Relaxed structures: P4/mmm CoPt(001) on I4/mmm Hf3Te2(001)

2 cells of CoPt(001) on 1 of Hf3Te2(001), with [1-10] along [010]; the film is strained by −2.6% and −2.6% in the plane and +2.9% along its normal. The learned potential PET-MAD placed the film on the substrate, for up to three pairs of terminations. DFT then relaxed up to 6 Å on each side of the interface, with the rest of the substrate held and the rest of the film rigid, and the same atoms of each slab alone.

The interface (8 Co, 6 Hf, 8 Pt and 4 Te atoms), relaxed in r2SCAN+rVV10:
26
Lattice="3.6801 0 0 0 3.6801 0 0 0 43.2" pbc="T T F"
Te 1.845 1.838 6.596
Hf 0.002 3.678 7.918
Hf 1.842 1.838 9.602
Hf 0 0 11.302
Te 1.84 1.84 12.617
Te 0 0 15.7
Hf 1.84 1.84 17.015
Hf 0.001 0 18.702
Hf 1.841 1.84 20.394
Te 0.001 0 21.575
Co 1.842 0 23.342
Co 0.002 1.84 23.342
Pt 0.002 0 25.204
Pt 1.842 1.84 25.201
Co 1.842 0 27.093
Co 0.002 1.84 27.093
Pt 0.002 0 28.979
Pt 1.842 1.84 28.979
Co 1.842 0 30.888
Co 0.002 1.84 30.888
Pt 0.002 0 32.797
Pt 1.842 1.84 32.797
Co 1.842 0 34.705
Co 0.002 1.84 34.705
Pt 0.002 0 36.614
Pt 1.842 1.84 36.614

The slab of I4/mmm Hf3Te2(001) alone (6 Hf and 4 Te atoms), relaxed in r2SCAN+rVV10:
10
Lattice="3.6801 0 0 0 3.6801 0 0 0 28.8" pbc="T T F"
Te 1.845 1.838 6.838
Hf 0.002 3.678 8.16
Hf 1.842 1.838 9.844
Hf 0 0 11.544
Te 1.84 1.84 12.859
Te 0 0 15.942
Hf 1.84 1.84 17.257
Hf 0.001 0 18.963
Hf 1.84 1.841 20.648
Te 0 0.001 21.988

The strained slab of P4/mmm CoPt(001) alone (8 Co and 8 Pt atoms), relaxed in r2SCAN+rVV10:
16
Lattice="3.6801 0 0 0 3.6801 0 0 0 26.88" pbc="T T F"
Co 0.003 1.84 6.814
Co 1.843 3.679 6.814
Pt 1.843 1.84 8.687
Pt 0.003 3.679 8.687
Co 0.003 1.84 10.572
Co 1.843 3.679 10.572
Pt 1.843 1.84 12.486
Pt 0.003 3.679 12.486
Co 0.003 1.84 14.394
Co 1.843 3.679 14.394
Pt 1.843 1.84 16.303
Pt 0.003 3.679 16.303
Co 0.003 1.84 18.212
Co 1.843 3.679 18.212
Pt 1.843 1.84 20.121
Pt 0.003 3.679 20.121

The interface (8 Co, 6 Hf, 8 Pt and 4 Te atoms), relaxed in r2SCAN+rVV10:
26
Lattice="3.6801 0 0 0 3.6801 0 0 0 44.8" pbc="T T F"
Te 1.845 1.838 6.994
Hf 0.002 3.678 8.316
Hf 1.842 1.838 10
Hf 0 0 11.7
Te 1.84 1.84 13.014
Te 0 0 16.098
Hf 1.84 1.84 17.412
Hf 0.001 0.002 19.094
Hf 1.841 1.844 20.818
Te 0 0.005 22.086
Pt 2.736 0.954 24.538
Pt 0.917 2.774 24.545
Co 0.913 0.949 26.367
Co 2.741 2.778 26.366
Pt 2.748 0.943 28.276
Pt 0.906 2.784 28.276
Co 0.907 0.944 30.159
Co 2.747 2.784 30.159
Pt 2.747 0.944 32.068
Pt 0.907 2.784 32.068
Co 0.907 0.944 33.977
Co 2.747 2.784 33.977
Pt 2.747 0.944 35.886
Pt 0.907 2.784 35.886
Co 0.907 0.944 37.795
Co 2.747 2.784 37.795

The strained slab of P4/mmm CoPt(001) alone (8 Co and 8 Pt atoms), relaxed in r2SCAN+rVV10:
16
Lattice="3.6801 0 0 0 3.6801 0 0 0 26.88" pbc="T T F"
Pt 2.747 0.944 6.855
Pt 0.907 2.784 6.855
Co 0.907 0.944 8.673
Co 2.747 2.784 8.673
Pt 2.747 0.945 10.595
Pt 0.907 2.784 10.595
Co 0.906 0.944 12.486
Co 2.746 2.784 12.486
Pt 2.746 0.944 14.394
Pt 0.906 2.784 14.394
Co 0.906 0.944 16.303
Co 2.746 2.784 16.303
Pt 2.746 0.944 18.212
Pt 0.906 2.784 18.212
Co 0.906 0.944 20.121
Co 2.746 2.784 20.121
